Relaxed surfaces of Ra3GaN3 (P4/mmm)

Miller indices refer to the conventional cell with roughly a = 4.2 Å, c = 9.1 Å. A slab's termination, or an adsorbate's site, needn't be the most stable one. Unless it was free, the lattice is the bulk crystal's, which may come from another functional.

A (110) slab (4 Ga, 12 N and 12 Ra atoms), relaxed in r2SCAN with the first 14 atoms held:
28
Lattice="6.1372 0 0 0 9.4728 0 0 0 25.1258" pbc="T T F"
N 0 0 11.029
Ra 3.069 0 11.029
Ra 0 2.589 11.029
N 3.069 2.971 11.029
Ga 3.069 4.736 11.029
N 3.069 6.501 11.029
Ra 0 6.884 11.029
Ra 0 0 14.097
N 3.069 0 14.097
Ra 3.069 2.589 14.097
N 0 2.971 14.097
Ga 0 4.736 14.097
N 0 6.501 14.097
Ra 3.069 6.884 14.097
Ra 3.069 2.536 7.961
Ga 0 4.736 8.005
Ra 3.069 6.936 7.961
Ra 0 0 8.086
N 0 2.968 8.124
N 0 6.505 8.124
N 3.069 0 8.258
N 0 0 16.867
Ra 3.069 0 17.04
N 3.069 2.968 17.002
N 3.069 6.505 17.002
Ga 3.069 4.736 17.12
Ra 0 2.536 17.165
Ra 0 6.936 17.165

A (210) slab (12 Ga, 36 N and 36 Ra atoms), relaxed in r2SCAN with the first 34 atoms held:
84
Lattice="9.7038 0 0 0 18.9456 0 0 0 27.5645" pbc="T T F"
N 2.911 0 11.842
Ra 2.911 2.589 11.842
Ra 2.911 6.884 11.842
N 2.911 9.473 11.842
Ra 2.911 12.061 11.842
Ra 2.911 16.357 11.842
Ra 5.822 0 12.812
N 5.822 2.971 12.812
Ga 5.822 4.736 12.812
N 5.822 6.501 12.812
Ra 5.822 9.473 12.812
N 5.822 12.444 12.812
Ga 5.822 14.209 12.812
N 5.822 15.974 12.812
N 8.733 0 13.782
Ra 8.733 2.589 13.782
Ra 8.733 6.884 13.782
N 8.733 9.473 13.782
Ra 8.733 12.061 13.782
Ra 8.733 16.357 13.782
Ra 1.941 0 14.753
N 1.941 2.971 14.753
Ga 1.941 4.736 14.753
N 1.941 6.501 14.753
Ra 1.941 9.473 14.753
N 1.941 12.444 14.753
Ga 1.941 14.209 14.753
N 1.941 15.974 14.753
N 4.852 0 15.723
Ra 4.852 2.589 15.723
Ra 4.852 6.884 15.723
N 4.852 9.473 15.723
Ra 4.852 12.061 15.723
Ra 4.852 16.357 15.723
Ra 1.232 6.989 7.953
Ra 1.232 11.956 7.953
N 1.377 9.473 8.443
Ga 3.942 4.704 9.028
Ga 3.942 14.241 9.028
Ra 3.992 0 9.093
N 3.763 6.477 9.061
Ra 3.971 9.473 9.058
N 3.763 12.469 9.061
N 4.209 2.987 9.283
N 4.209 15.958 9.283
Ra 6.842 2.543 9.905
Ra 6.745 6.942 9.917
Ra 6.745 12.004 9.917
Ra 6.842 16.403 9.905
N 6.432 0 10.106
N 6.716 9.473 10.242
N 9.667 6.423 10.454
N 9.667 12.523 10.454
Ga 9.695 4.672 10.751
Ra 0.007 9.473 10.82
Ga 9.695 14.273 10.751
Ra 0.013 0 11.058
N 9.623 2.951 11.14
N 9.623 15.994 11.14
N 7.844 6.521 16.425
N 7.844 12.424 16.425
Ra 7.75 9.473 16.507
Ra 7.756 0 16.745
Ga 7.772 4.8 16.814
Ga 7.772 14.145 16.814
N 7.8 3.05 17.111
N 7.8 15.896 17.111
N 1.047 0 17.322
N 1.331 9.473 17.459
Ra 1.018 2.531 17.648
Ra 1.018 16.415 17.648
Ra 0.921 6.93 17.66
Ra 0.921 12.015 17.66
N 3.554 6.486 18.281
N 3.554 12.46 18.281
Ra 3.792 0 18.506
N 4 2.996 18.504
Ga 3.821 4.768 18.536
Ra 3.771 9.473 18.471
Ga 3.821 14.177 18.536
N 4 15.95 18.504
N 6.386 0 19.121
Ra 6.531 2.483 19.611
Ra 6.531 16.462 19.611

A (100) slab (8 Ga, 24 N and 24 Ra atoms), relaxed in r2SCAN:
56
Lattice="8.6793 0 0 4.3397 9.4728 0 0 0 33.2787" pbc="T T F"
Ra 2.17 2.5 8.138
Ra 6.51 6.973 8.138
N 2.17 0 8.553
Ga 4.34 4.736 10.103
Ga 8.679 4.736 10.103
N 4.055 2.994 10.186
N 8.964 2.994 10.186
N 4.624 6.478 10.186
N 8.395 6.478 10.186
Ra 0.084 0 10.253
Ra 4.256 0 10.253
N 2.17 0 12.122
Ra 6.51 2.603 12.198
Ra 10.849 6.87 12.198
Ra 2.17 2.621 12.364
Ra 6.51 6.852 12.364
N 6.51 0 12.458
Ra 4.395 0 14.48
Ra 8.624 0 14.48
N 4.432 2.975 14.467
N 8.587 2.975 14.467
Ga 4.34 4.736 14.475
Ga 8.679 4.736 14.475
N 4.247 6.498 14.467
N 8.772 6.498 14.467
N 6.51 0 16.535
Ra 6.51 2.592 16.618
Ra 10.849 6.881 16.618
N 2.17 0 16.744
Ra 2.17 2.592 16.661
Ra 6.51 6.881 16.661
Ra 0.055 0 18.799
Ra 4.285 0 18.799
N 4.247 2.975 18.811
N 8.772 2.975 18.811
Ga 4.34 4.736 18.804
Ga 8.679 4.736 18.804
N 4.432 6.498 18.811
N 8.587 6.498 18.811
N 2.17 0 20.821
Ra 6.51 2.621 20.914
Ra 10.849 6.852 20.914
Ra 2.17 2.603 21.081
Ra 6.51 6.87 21.081
N 6.51 0 21.157
Ra 4.424 0 23.025
Ra 8.595 0 23.025
N 4.624 2.994 23.093
N 8.395 2.994 23.093
N 4.055 6.478 23.093
N 8.964 6.478 23.093
Ga 4.34 4.736 23.176
Ga 8.679 4.736 23.176
N 6.51 0 24.725
Ra 6.51 2.5 25.14
Ra 10.849 6.973 25.14

A (001) slab (4 Ga, 12 N and 12 Ra atoms), relaxed in r2SCAN with the first 10 atoms held:
28
Lattice="4.3397 0 0 0 8.6793 0 0 0 32.277" pbc="T T F"
Ra 0 0 14.844
N 2.17 2.17 14.844
Ra 0 4.34 14.844
N 2.17 6.51 14.844
Ra 2.17 2.17 17.433
Ra 2.17 6.51 17.433
N 0 0 17.816
N 0 4.34 17.816
Ga 0 0 19.581
Ga 0 4.34 19.581
Ra 1.56 2.467 7.752
Ra 2.776 6.808 7.752
N 3.79 4.124 8.41
N 0.545 8.464 8.411
Ga 4.114 4.321 10.15
Ga 0.224 8.659 10.151
N 4.337 0.073 11.893
N 0.001 4.413 11.892
Ra 2.167 2.177 12.271
Ra 2.171 6.517 12.271
N 0.054 0.027 21.338
N 4.286 4.367 21.338
Ra 2.262 2.166 21.707
Ra 2.079 6.507 21.707
N 2.662 1.793 24.193
N 1.682 6.131 24.194
Ra 0.468 0.156 24.517
Ra 3.877 4.494 24.516
